Relaxed surfaces of ErHgSn (P63mc)

Miller indices refer to the conventional cell with roughly a = 4.8 Å, c = 7.3 Å. A slab's termination, or an adsorbate's site, needn't be the most stable one. Unless it was free, the lattice is the bulk crystal's, which may come from another functional.

A (10-12) slab (10 Er, 10 Hg and 10 Sn atoms), relaxed in r2SCAN with the first 8 atoms held:
30
Lattice="4.9418 0 0 0 11.0118 0 0 0 27.2475" pbc="T T F"
Hg 2.471 7.821 11.53
Sn 2.471 5.36 13.025
Hg 0 0.097 13.325
Er 2.471 2.085 13.514
Er 0 7.591 13.514
Sn 2.471 9.757 13.923
Hg 0 4.494 14.223
Sn 0 2.034 15.718
Sn 2.471 0.299 7.396
Hg 0 6.543 7.504
Er 0 2.689 8.11
Sn 2.471 4.823 8.138
Er 2.471 8.179 8.149
Hg 0 10.828 8.863
Sn 0 8.363 10.261
Hg 2.471 3.424 10.66
Er 0 5.233 10.699
Er 2.471 10.793 10.758
Sn 0 1.976 11.201
Er 2.471 4.258 16.217
Er 0 9.909 16.236
Hg 2.471 8.084 16.327
Sn 0 6.511 16.556
Hg 2.471 1.11 17.038
Hg 0 4.134 18.224
Er 0 1.165 18.859
Er 2.471 6.501 18.866
Sn 2.471 9.857 18.953
Sn 2.471 3.26 19.524
Hg 0 8.148 19.466
